Relaxed structures: MgSi on amorphous Al2O3

The learned potential PET-MAD made the oxide and the electrode by melting and quenching. DFT then relaxed the atoms toward forces of 0.1 eV/Å.

A periodic stack of oxide and electrode (Al58Mg33O87Si32), relaxed in r2SCAN:
210
Lattice="10.5 0 0 0 10.5 0 0 0 27.6514" pbc="T T T"
O 7.563 8.514 0.127
O 10.082 10.152 0.057
Al 10.016 3.397 0.476
O 1.961 6.061 0.614
O 6.993 5.909 0.709
Al 0.302 6.425 0.78
O 9.192 1.915 1.128
O 4.417 1.599 1.219
O 1.314 3.244 1.175
O 4.106 4.562 1.258
Al 7.373 1.767 1.353
O 6.54 3.375 1.374
O 9.981 4.973 1.435
O 2.854 9.603 1.351
O 6.653 0.144 1.591
Al 10.006 0.43 1.679
Al 4.896 10.301 1.664
Al 7.281 9.011 1.855
Al 4.928 3.162 2.043
Al 2.849 5.549 2.01
O 0.337 7.853 1.953
O 5.504 8.551 1.998
O 0.991 1.024 2.342
Al 1.982 8.391 2.394
Al 7.111 5.949 2.49
O 7.915 7.534 2.724
O 8.937 9.83 2.721
O 3.16 7.161 2.778
Al 1.439 2.911 2.924
Al 2.53 0.406 3.007
O 7.673 1.898 3.164
O 7.988 4.614 3.236
Al 9.709 4.722 3.174
O 4.282 0.062 3.307
Al 4.808 7.574 3.312
Al 9.549 7.973 3.285
O 2.194 4.667 3.408
O 5.596 6.005 3.363
O 5.416 3.325 3.736
O 2.646 1.988 3.833
O 1.772 9.473 3.814
O 10.462 3.286 3.884
O 9.995 6.261 3.853
Al 7.244 3.314 4.247
Al 8.271 0.71 4.307
Al 5.059 4.737 4.835
O 5.068 8.521 4.792
O 10.014 0.595 4.911
Al 5.095 10.312 4.855
O 10.051 8.365 4.987
O 6.761 0.264 5.137
Al 2.498 5.206 5.19
Al 0.631 9.725 5.213
O 4.009 6.195 5.338
Al 10.203 2.313 5.455
O 8.381 2.415 5.465
O 6.681 4.583 5.521
Al 2.985 2.193 5.572
O 3.59 3.838 5.602
Al 10.213 6.647 5.558
O 3.88 0.63 5.955
O 1.194 5.908 6.035
O 1.319 2.4 6.223
Al 4.864 7.479 6.23
O 8.997 6.07 6.637
O 1.519 9.748 6.703
Mg 7.145 1.444 6.829
Al 7.329 5.471 6.956
O 6.22 6.854 7.121
Al 3.199 10.017 7.287
O 4.254 8.615 7.399
Si 5.809 3.243 8.128
Mg 1.378 2.891 8.203
Mg 10.036 5.719 8.32
Si 8.464 0.008 8.446
Mg 0.548 10.072 8.469
Mg 5.637 7.892 8.85
Si 7.867 4.077 9.026
Si 9.509 2.108 9.064
Si 3.888 2.656 9.292
Si 2.931 0.479 9.518
Si 9.993 8.019 9.881
Mg 6.923 1.581 10.093
Mg 5.441 5.038 10.131
Si 1.248 4.946 10.233
Si 7.808 9.116 10.238
Mg 3.119 6.794 10.611
Mg 7.991 6.449 10.714
Mg 0.949 1.619 11.084
Si 3.119 3.928 11.127
Mg 9.393 3.833 11.282
Si 3.183 9.451 11.316
Si 0.862 8.944 11.587
Si 0.157 6.455 11.775
Mg 4.127 1.478 11.911
Si 7.922 9.855 12.524
Si 6.612 5.615 12.743
Si 4.258 5.263 12.795
Mg 4.775 8.004 12.877
Si 6.548 1.304 13.048
Si 10.213 10.416 13.012
Si 7.737 3.436 13.404
Mg 10.463 2.54 13.722
Mg 2.371 0.057 13.989
Mg 2.176 6.421 14.003
Si 7.26 7.864 13.969
Mg 9.992 7.855 13.992
Mg 2.713 3.447 14.16
Mg 5.648 4.186 15.126
Si 3.532 8.433 15.164
Si 5.994 0.755 15.317
Si 8.828 3.352 15.568
Si 5.902 8.853 15.683
Si 4.088 2.033 15.937
Mg 8.344 6.271 15.973
Mg 0.621 4.794 16.144
Mg 1.125 7.984 16.549
Mg 8.944 9.454 16.558
Si 7.856 1.405 16.654
Mg 0.403 1.827 16.855
Mg 2.911 10.369 17.025
Mg 3.286 4.29 17.371
Si 6.045 5.542 17.4
Mg 4.085 7.304 17.546
Si 7 7.724 17.853
Mg 8.098 3.949 18.034
Si 0.551 10.054 18.234
Si 4.114 1.888 18.41
Si 1.66 6.268 18.456
Mg 5.551 9.811 18.48
Si 6.55 1.728 18.627
Mg 0.534 3.841 19.132
Mg 9.698 7.792 19.059
Mg 5.513 4.031 19.463
Mg 2.676 8.969 19.487
O 9.17 4.177 19.623
Al 2.349 5.515 20.677
O 1.677 3.855 20.781
Al 6.853 1.282 20.997
Al 8.343 4.199 21.122
O 6.627 4.691 21.073
O 9.088 7.789 21.076
O 3.6 9.024 21.321
O 6.641 9.913 21.33
O 8.155 2.433 21.645
O 1.453 6.843 21.656
Al 7.502 8.375 21.664
O 3.826 5.396 21.799
Al 4.923 10.054 21.938
O 5.313 1.408 21.951
Al 5.573 5.732 21.985
O 0.584 1.507 22.052
Al 10.211 6.928 22.142
O 6.056 7.404 22.058
Al 1.758 2.878 22.194
O 9.525 5.224 22.225
Al 2.65 7.984 22.412
Al 9.423 1.718 22.632
O 8.93 0.152 23.024
O 2.744 1.685 23.094
O 1.56 9.192 23.098
Al 1.461 0.451 23.221
O 1.69 4.302 23.368
O 7.83 8.258 23.449
Al 4.466 1.766 23.527
Al 10.461 4.586 23.613
O 4.448 10.273 23.623
Al 3.283 5.102 23.729
O 3.236 7.01 23.747
O 9.894 2.934 23.81
O 4.47 3.596 23.795
O 6.011 5.598 23.761
O 10.479 7.197 23.97
Al 6.493 7.283 24.101
Al 8.384 9.689 24.29
Al 5.938 4.085 24.677
Al 0.835 8.785 24.716
O 0.774 0.164 24.834
O 7.373 3.073 24.753
O 9.678 5.009 25.109
O 5.248 8.181 25.058
O 5.231 1.526 25.19
Al 5.22 9.991 25.176
O 6.987 10.251 25.17
Al 9.121 3.253 25.448
Al 9.319 6.706 25.37
O 9.521 8.897 25.433
O 3.298 5.442 25.533
Al 3.686 7.245 25.537
Al 7.16 1.48 25.616
O 7.511 6.843 25.636
O 8.948 1.391 25.768
O 2.288 8.529 25.963
Al 0.079 0.897 26.314
O 5.754 4.414 26.416
O 0.355 2.782 26.564
O 3.555 3.053 26.835
O 4.415 10.312 26.851
Al 4.79 1.699 27.01
Al 4.108 4.918 27.038
O 1.821 0.822 27.082
O 8.599 3.844 27.105
O 4.709 6.78 27.074
Al 6.486 7.136 27.134
O 9.927 7.096 27.067
Al 9.202 8.737 27.17
Al 2.719 9.821 27.188
O 6.596 1.741 27.254
Al 1.98 2.556 27.346
Al 7.02 4.29 27.625

A periodic stack of oxide and electrode (Al58Mg33O87Si32), relaxed in r2SCAN:
210
Lattice="10.5 0 0 0 10.5 0 0 0 28.2102" pbc="T T T"
O 6.16 3.859 0.252
Al 2.848 6.127 0.297
O 8.985 4.867 0.358
O 6.463 6.333 0.445
Al 0.311 0.809 0.567
Al 5.704 2.165 0.551
O 3.951 1.705 0.685
O 2.888 4.434 0.669
Al 3.513 10.45 0.821
O 0.987 6.374 0.92
O 1.699 10.147 0.885
Al 1.125 8.214 1.046
Al 2.631 2.846 1.089
Al 7.36 4.957 1.16
Al 5.684 7.871 1.195
O 9.81 8.635 1.298
Al 10.121 5.559 1.559
O 4.104 6.899 1.564
O 4.945 9.719 1.605
O 10.188 1.515 2.062
O 6.215 1.748 2.177
O 8.88 6.53 2.417
O 6.635 7.975 2.648
O 8.037 10.105 2.551
O 0.223 4.398 2.724
O 1.929 8.067 2.661
Al 6.269 10.483 2.681
O 2.258 2.554 2.81
O 7.41 4.416 2.812
Al 8.491 8.347 2.803
Al 0.508 2.705 3.195
Al 3.294 6.868 3.167
Al 9.185 0.762 3.397
Al 6.606 2.987 3.559
O 2.677 5.289 3.736
Al 8.072 5.894 3.918
Al 1.042 8.663 4.04
O 7.803 1.702 4.123
O 4.867 3.296 4.077
O 10.136 9.766 4.116
Al 3.052 3.482 4.204
Al 0.836 5.265 4.277
O 5.81 9.936 4.272
Al 6.113 7.965 4.428
O 10.273 1.827 4.519
O 4.21 7.657 4.512
O 8.201 7.783 4.546
O 6.361 6.121 4.588
O 9.521 5.278 4.789
O 0.977 7.035 4.83
O 2.245 9.551 4.941
O 1.335 3.697 5.078
O 6.92 3.594 5.419
O 3.408 2.124 5.613
Al 3.372 8.474 5.849
Al 2.719 0.534 5.896
Al 7.914 2.074 5.893
Al 5.093 2.832 5.882
Al 5.782 10.213 6.029
Al 10.146 10.225 5.952
Al 6.373 5.184 6.064
Al 0.396 2.506 6.202
O 6.402 8.531 6.199
O 6.162 1.423 6.349
O 1.051 0.76 6.4
Al 9.27 4.967 6.505
Al 8.104 7.891 6.489
O 9.978 8.527 6.473
O 4.072 9.998 6.508
O 8.788 0.626 6.605
O 9.223 3.208 6.567
Al 0.723 7.279 6.606
O 7.844 5.994 6.721
O 4.989 4.395 6.832
O 2.359 7.742 7.096
O 0.127 5.782 7.279
Mg 9.023 0.871 8.706
Mg 4.629 4.835 8.745
Si 0.806 2.515 8.864
Si 8.027 8.529 8.911
Mg 0.686 5.068 9.044
Mg 2.426 8.069 9.087
Si 6.883 6.465 9.622
Si 10.316 8.985 9.761
Si 6.668 10.25 9.843
Mg 5.123 1.863 9.989
Si 2.897 3.166 10.005
Mg 1.977 0.5 10.319
Si 4.436 9.547 10.29
Si 9.52 3.157 10.449
Si 4.646 7.124 10.378
Si 8.692 5.415 10.905
Si 0.187 6.896 10.923
Mg 2.646 5.503 11.348
Mg 8.01 1.343 11.786
Mg 7.862 8.582 11.772
Si 10.057 10.006 11.967
Si 5.953 3.159 12.195
Mg 6.24 5.966 12.273
Mg 5.204 0.158 12.66
Mg 0.199 2.154 12.677
Mg 3.183 2.593 12.773
Mg 3.519 8.137 12.78
Si 1.708 10.366 12.92
Mg 8.704 4.338 13.389
Mg 0.456 7.843 13.489
Si 3.028 5.462 13.972
Si 6.451 8.143 14.026
Si 0.918 4.352 14.135
Si 5.329 4.316 14.205
Si 6.522 2.15 14.309
Si 8.897 1.68 14.864
Si 7.004 5.958 15.008
Si 4.476 9.28 15.03
Si 4.407 1.13 15.084
Mg 8.36 9.489 15.331
Mg 1.121 0.47 15.438
Mg 2.688 7.439 15.813
Mg 2.802 3.606 16.022
Si 0.15 8.323 16.113
Si 10.421 2.999 16.19
Mg 9.75 5.71 16.206
Mg 5.728 7.767 16.834
Mg 6.722 1.329 16.954
Mg 6.037 4.93 17.406
Mg 3.492 1.043 17.678
Si 1.427 9.668 17.82
Mg 9.609 0.308 17.887
Si 3.619 6.17 18.03
Si 7.372 9.478 17.996
Mg 1.006 7.092 18.344
Si 3.888 3.768 18.399
Mg 9.211 3.199 18.526
Si 5.553 0.125 19.065
Mg 3.631 8.699 19.087
Mg 7.593 7.402 19.394
Si 7.547 4.87 19.582
Si 9.902 5.559 19.64
Mg 5.9 2.665 19.819
Mg 1.628 3.973 19.787
O 0.711 2.493 20.909
O 3.606 8.592 21.085
O 6.759 7.792 21.248
Mg 7.026 10.329 21.15
Al 10.362 1.045 21.436
O 8.918 0.008 21.592
O 1.95 4.978 21.564
Al 6.219 4.96 21.665
O 0.764 9.991 21.672
O 5.708 3.239 21.752
Al 0.517 6.197 21.834
Al 5.029 7.8 21.802
O 4.719 5.96 22.026
Al 2.226 9.11 22.022
O 9.637 7.435 22.194
Al 0.755 3.429 22.453
Al 7.892 7.261 22.527
Al 9.719 9.206 22.548
Al 3.371 4.755 22.705
O 1.705 7.513 22.661
O 6.894 0.9 22.998
O 9.972 2.05 23.044
O 7.22 5.714 23.12
O 5.365 9.041 23.077
O 2.354 3.172 23.153
O 0.079 4.947 23.245
Al 5.742 2.397 23.322
O 8.055 8.735 23.497
O 2.628 10.071 23.513
Al 8.372 1.736 23.77
O 4.597 3.787 23.944
O 4.504 1.238 24.126
O 7.293 3.116 24.11
Al 6.961 9.928 24.135
O 10.415 9.606 24.158
Al 4.306 9.844 24.23
O 3.062 5.679 24.279
Al 2.298 7.218 24.288
Al 3.253 2.453 24.462
Al 1.325 0.066 24.629
Al 7.302 4.795 24.653
Al 10.487 5.406 24.914
O 8.155 0.567 25.142
O 3.421 8.329 25.122
O 1.705 1.648 25.242
O 0.726 7.007 25.153
Al 4.146 4.855 25.444
O 5.766 9.763 25.427
O 8.801 5.25 25.514
Al 10.413 8.549 25.614
O 5.978 5.045 25.812
O 3.243 3.401 26.03
O 1.304 9.596 26.157
O 0.511 4.289 26.252
Al 1.621 2.915 26.526
O 9.193 8.221 26.715
Al 2.814 8.855 26.681
Al 8.181 1.179 26.81
O 8.737 2.744 26.777
Al 9.331 4.28 26.946
O 3.988 5.851 27.041
Al 5.798 9.971 27.152
O 4.023 9.922 27.386
O 6.49 1.085 27.537
Al 5.583 5.313 27.526
O 9.319 0.256 27.868
O 2.361 7.823 27.955
O 1.312 2.206 28.142
Al 8.706 9.043 28.127
O 6.846 8.921 28.157

A periodic stack of oxide and electrode (Al58Mg33O87Si32), relaxed in r2SCAN:
210
Lattice="10.5 0 0 0 10.5 0 0 0 27.7477" pbc="T T T"
O 4.841 2.287 0.121
Al 5.924 8.528 0.052
O 4.015 5.126 0.169
O 5.826 10.214 0.27
O 6.912 4.071 0.421
O 0.485 1.586 0.538
O 7.597 8.124 0.558
Al 0.725 3.327 0.695
Al 5.231 3.947 0.662
O 4.577 7.607 0.738
Al 2.444 5.215 0.99
O 0.419 9.597 0.958
Al 5.834 1.152 1.168
Al 8.034 3.404 1.525
O 9.781 3.918 1.546
Al 0.258 7.884 1.627
O 2.236 3.597 1.747
O 7.526 1.651 1.773
O 1.636 6.586 1.763
Al 0.843 0.503 1.967
O 9.228 6.932 2.258
Al 7.676 7.758 2.34
O 4.934 3.976 2.452
Al 4.585 7.427 2.481
O 4.796 1.368 2.588
O 2.363 0.95 2.698
O 6.232 6.709 2.702
Al 3.477 2.69 2.781
Al 9.508 5.263 2.781
Al 8.271 0.592 3.034
O 7.877 4.494 2.968
O 4.297 8.978 3.057
O 10.064 0.702 3.159
O 7.686 9.367 3.204
Al 3.795 0.055 3.254
Al 6.177 4.977 3.313
O 0.704 8.307 3.381
O 3.587 6.389 3.556
Al 1.737 6.812 3.559
O 0.348 5.567 3.912
O 8.151 1.307 4.627
O 3.081 2.847 4.551
O 4.122 0.295 4.97
Al 10.113 0.683 5.007
O 6.163 4.875 5.043
O 7.695 7.31 5.082
Al 7.797 9.022 5.066
O 2.056 7.403 5.242
Al 0.529 8.571 5.259
O 9.428 9.57 5.341
Al 3.707 6.816 5.353
O 0.013 2.332 5.632
Al 1.646 3.026 5.639
O 1.229 10.241 5.616
Al 0.065 5.69 5.692
Al 3.971 1.823 5.807
Al 7.491 5.786 5.845
O 9.001 4.785 5.858
Al 7.077 1.419 6.019
O 4.848 7.951 6.012
O 6.635 10.132 5.968
O 5.576 2.459 6.116
Al 4.914 9.659 6.106
O 1.373 4.633 6.185
O 10.334 7.28 6.367
O 4.002 5.519 6.489
Al 5.361 4.336 6.72
O 2.461 1.91 6.821
Al 9.434 3.296 6.838
Al 2.147 0.059 7.139
O 8.168 2.121 7.202
O 6.639 5.509 7.389
O 3.955 10.344 7.415
Mg 2.426 5.31 7.83
Mg 5.125 6.991 7.884
Mg 10.378 7.303 8.385
Mg 1.806 2.533 8.846
Si 10.368 4.512 8.851
Si 4.263 3.69 9.018
Mg 7.648 5.432 9.116
Si 1.152 9.578 9.138
Mg 8.518 1.852 9.176
Si 2.668 7.688 9.188
Mg 4.52 9.71 9.309
Si 6.994 8.069 9.679
Si 7.219 10.387 10.287
Mg 5.517 1.905 10.476
Si 1.088 0.811 10.86
Si 4.543 5.101 10.923
Si 7.777 3.625 11.038
Mg 9.582 9.242 10.953
Mg 1.491 6.258 11.066
Si 10.126 4.319 11.191
Si 5.826 7.027 11.549
Si 3.405 0.494 11.606
Mg 2.387 3.289 11.582
Mg 3.451 8.317 11.813
Mg 8.381 6.381 12.024
Mg 9.424 1.673 12.369
Si 5.88 3.764 12.483
Mg 7.001 9.791 12.875
Si 4.432 1.949 13.229
Mg 3.699 5.637 13.406
Si 1.517 7.437 13.521
Mg 1.519 10.165 13.753
Mg 0.377 4.972 13.854
Si 2.709 3.274 14.216
Mg 9.555 8.175 14.244
Si 0.671 2.132 14.555
Mg 6.033 7.288 14.561
Si 6.619 1.438 14.712
Si 6.277 4.502 14.664
Si 8.378 5.713 14.802
Si 3.323 7.83 15.032
Mg 8.636 3.046 15.231
Mg 4.526 10.165 15.242
Mg 7.539 9.578 16.048
Mg 4.299 2.56 16.2
Mg 2.682 5.375 16.261
Si 0.406 3.747 16.423
Si 10.155 9.58 16.546
Mg 1.064 1.288 17.215
Si 7 1.492 17.243
Si 8.426 6.03 17.211
Mg 6.196 4.704 17.327
Si 3.066 8.384 17.398
Si 6.63 7.524 17.51
Si 3.432 0.333 17.654
Si 9 0.502 18.023
Si 0.791 8.256 18.169
Mg 8.915 3.384 18.296
Si 3.894 4.203 18.263
Mg 5.697 9.78 18.516
Si 10.117 6.204 18.848
Mg 4.508 6.747 18.83
Mg 5.091 2.13 19.103
Mg 1.492 4.391 19.09
Mg 8.556 8.529 19.198
O 8.695 2.935 20.173
Al 1.213 9.047 20.45
O 5.542 10.034 20.55
O 3.988 7.417 20.633
O 1.972 4.871 21.025
Al 9.56 1.663 21.127
O 6.075 2.424 21.135
O 2.68 9.944 21.099
Al 9.034 6.474 21.202
Al 4.229 9.059 21.246
O 0.194 10.417 21.25
O 0.761 2.287 21.314
O 1.256 7.473 21.293
O 8.707 8.226 21.269
O 8.222 0.396 21.446
Al 2.74 6.411 21.356
Al 6.497 0.644 21.514
Al 7.734 3.513 21.526
O 7.584 5.367 21.469
Al 1.863 0.883 21.773
O 3.178 2.293 21.761
Al 1.823 3.487 22.006
O 4.688 4.905 21.981
Al 4.671 3.156 22.097
Al 9.347 9.588 22.218
O 8.96 2.653 22.615
Al 6.22 5.391 22.644
O 9.827 6.216 22.827
O 4.553 8.767 22.952
O 5.762 0.677 23.128
O 2.651 6.687 23.14
Al 0.885 7.183 23.115
O 6.872 3.811 23.281
O 0.295 8.803 23.285
O 1.65 0.791 23.583
O 1.837 3.655 23.809
O 5.936 6.713 23.772
O 9.16 10.401 23.866
O 4.571 3.118 23.955
Al 4.072 7.25 24.003
Al 8.313 3.126 24.165
Al 5.03 9.866 24.286
Al 5.767 1.916 24.403
Al 0.402 10.191 24.38
Al 9.485 5.938 24.565
Al 1.514 2.138 24.77
Al 3.339 4.082 24.8
O 6.715 9.352 24.897
O 7.444 1.782 25.049
O 9.065 4.364 25.049
O 0.607 6.471 24.975
Al 6.796 7.575 25.028
Al 8.046 0.064 25.185
O 3.879 8.665 25.226
O 3.881 5.72 25.265
O 4.794 0.803 25.39
O 8.459 7.22 25.466
O 0.239 1.276 25.606
O 2.804 2.688 25.925
O 0.961 9.387 25.886
O 5.805 7.332 26.439
Al 2.6 9.033 26.411
O 8.973 9.933 26.618
Al 3.795 1.378 26.719
Al 0.977 6.445 26.666
Al 4.2 6.597 26.887
O 2.502 7.306 26.96
Al 8.868 8.161 27.008
Al 0.235 0.144 27.065
O 2.824 0.053 27.243
O 1.214 4.816 27.472
O 10.275 7.328 27.629

A periodic stack of oxide and electrode (Al58Mg33O87Si32), relaxed in r2SCAN:
210
Lattice="10.5 0 0 0 10.5 0 0 0 28.8712" pbc="T T T"
O 7.938 9.631 0.176
O 4.637 2.77 0.341
Al 9.358 5.326 0.44
O 5.66 7.53 0.411
Al 3.806 1.297 0.694
Al 2.208 5.784 0.659
O 4.99 10.412 0.701
O 8.728 3.627 0.786
Al 9.78 9.632 0.781
Al 6.235 3.287 0.896
O 8.182 6.45 0.906
Al 4.229 8.618 0.905
O 1.15 9.581 0.983
Al 6.726 0.051 1.063
O 9.887 0.89 1.112
O 7.136 1.758 1.095
O 0.475 5.317 1.126
O 2.956 7.257 1.44
Al 1.24 0.834 1.559
Al 6.635 6.477 1.585
O 5.797 4.871 1.736
Al 8.899 2.19 1.92
O 9.559 8.705 2.24
O 3.021 1.408 2.291
O 2.601 4.786 2.276
O 0.354 2.702 2.551
Al 0.861 4.442 2.672
O 4.117 9.034 2.698
O 6.883 9.794 2.714
Al 4.295 4.876 2.811
Al 3.113 7.619 3.145
O 7.008 7.163 3.25
Al 8.117 8.578 3.239
O 0.868 0.243 3.338
O 8.096 2.135 3.471
Al 0.289 9.083 3.505
O 4.424 6.479 3.58
Al 5.348 9.823 3.684
Al 3.769 2.116 3.768
O 4.676 3.594 3.879
O 5.197 1.034 4.13
Al 0.766 1.846 4.08
O 0.075 4.969 4.101
O 1.655 8.049 4.073
O 2.269 2.665 4.635
Al 5.792 7.014 4.601
O 9.317 8.819 4.562
Al 6.887 1.758 4.667
O 5.487 8.699 5.016
O 10.29 1.641 5.466
O 2.515 5.878 5.531
O 7.474 0.326 5.605
Al 2.449 4.168 5.819
Al 10.188 5.221 5.77
O 5.985 5.827 5.853
Al 1.715 7.376 5.861
O 6.759 2.949 5.974
O 10.499 6.956 6.196
Al 9.319 8.276 6.246
Al 9.012 0.711 6.281
Al 5.499 4.14 6.326
O 8.607 4.963 6.526
O 7.667 7.811 6.511
O 0.805 4.023 6.588
Mg 6.379 9.466 6.647
O 3.867 3.58 6.677
O 2.059 8.822 6.832
O 9.918 9.816 6.921
Al 0.237 2.438 7.063
Al 7.343 6.148 7.189
O 9.012 2.062 7.458
Al 7.94 3.517 7.497
O 1.498 1.346 7.556
Al 1.081 10.088 7.694
O 6.398 4.495 7.896
Mg 3.312 2.188 8.135
Mg 3.413 8.535 8.333
Si 4.97 0.177 8.622
Si 2.765 6.243 9.307
Mg 5.318 5.103 9.48
Si 8.057 6.629 9.629
Si 9.128 4.191 9.796
Mg 6.274 8.878 9.89
Mg 0.244 6.419 10.087
Si 8.938 8.882 10.103
Si 0.753 9.615 10.074
Si 3.018 3.954 10.23
Mg 6.239 1.296 10.932
Mg 3.378 0.091 10.963
Si 0.748 3.488 11
Si 2.439 8.009 11.05
Si 6.347 6.593 11.314
Si 0.66 1.143 11.539
Si 7.822 3.541 11.654
Si 7.845 9.784 12.142
Si 8.884 1.485 12.331
Mg 5.167 3.878 12.268
Mg 2.471 5.235 12.526
Si 0.728 7.237 12.643
Mg 5.243 8.743 12.634
Mg 8.433 7.241 12.835
Si 4.503 1.291 13.084
Mg 10.407 9.698 13.288
Mg 10.055 4.553 13.387
Mg 1.939 1.885 13.939
Mg 6.858 0.77 14.274
Si 9.176 2.239 14.646
Si 4.355 5.144 14.556
Mg 1.921 7.375 14.921
Si 4.646 7.514 14.904
Mg 4.175 10.245 15.158
Si 2.146 4.513 15.335
Mg 7.017 4.096 15.425
Si 8.46 6.384 15.388
Si 10.484 0.44 15.667
Mg 8.945 8.893 16.23
Si 6.545 7.634 16.25
Mg 4.018 2.819 16.374
Si 6.451 10.072 16.641
Si 2.175 0.7 16.667
Mg 0.013 3.678 16.75
Mg 8.141 1.605 17.21
Si 1.615 6.137 17.206
Mg 5.083 5.764 17.412
Mg 3.19 8.615 17.443
Si 9.707 6.275 17.484
Si 6.12 3.373 18.091
Mg 0.232 10.378 18.298
Si 1.865 2.349 18.456
Mg 5.587 0.899 18.84
Mg 6.431 8.466 18.794
Si 9.123 8.124 18.92
Si 3.155 6.495 19.013
Si 9.977 2.482 19.09
Mg 8.295 4.769 19.156
Mg 3.643 3.893 19.706
Mg 1.197 7.97 19.815
Mg 2.813 0.356 20.041
Mg 8.413 0.265 20.185
O 9.032 5.379 20.956
Al 9.341 7.093 21.123
Al 10.182 3.989 21.326
O 1.115 4.967 21.454
O 0.367 7.93 21.634
O 3.608 3.759 21.82
O 2.829 0.874 21.922
O 9.065 0.25 22.084
O 0.593 2.43 22.226
O 6.441 5.502 22.373
O 8.311 7.788 22.536
Al 2.374 2.503 22.602
O 8.729 3.332 22.582
Al 4.936 4.549 22.749
Al 2.251 5.228 22.689
Al 9.583 1.779 22.803
Al 1.168 8.148 23.133
Al 8.924 9.367 23.148
O 3.864 5.948 23.225
Al 3.378 0.084 23.345
Al 7.428 4.249 23.333
O 2.833 8.823 23.343
Al 7.016 6.862 23.352
O 5.905 3.451 23.731
O 1.406 6.517 23.747
O 2.054 3.864 23.825
Al 3.939 7.506 24.085
O 5.726 7.874 24.053
O 10.494 9.109 24.09
O 3.189 1.728 24.258
O 7.747 9.836 24.346
O 4.82 10.374 24.265
O 7.808 5.689 24.522
O 9.463 1.535 24.57
Al 6.153 9.502 24.966
Al 0.82 5.701 25.186
O 10.053 4.475 25.298
Al 4.74 1.429 25.43
Al 2.624 3.304 25.399
Al 8.189 0.731 25.653
Al 10.127 2.756 25.708
O 10.229 7.049 25.833
O 3.332 7.665 25.785
O 6.427 0.869 25.859
Al 10.433 8.885 25.874
O 2.233 5.028 25.989
Al 8.794 5.925 26.047
O 1.288 2.257 26.203
O 4.19 3.03 26.28
O 3.617 0.407 26.527
O 8.999 9.791 26.468
O 5.599 8.794 26.609
Al 3.844 9.157 26.689
O 8.804 2.228 26.813
O 1.277 9.665 26.797
O 4.96 5.864 26.977
Al 3.118 6.154 27.022
O 7.683 7.211 26.964
Al 1.975 0.835 27.08
Al 5.963 7.215 27.445
O 9.032 4.978 27.567
Al 4.699 4.035 27.716
Al 8.454 8.626 27.705
Al 8.207 3.439 27.909
O 1.776 6.836 28.038
O 6.512 3.831 28.064
O 10.079 8.402 28.33
O 3.287 8.877 28.308
O 3.287 4.905 28.427
Al 1.453 8.553 28.396
O 2.179 1.229 28.798
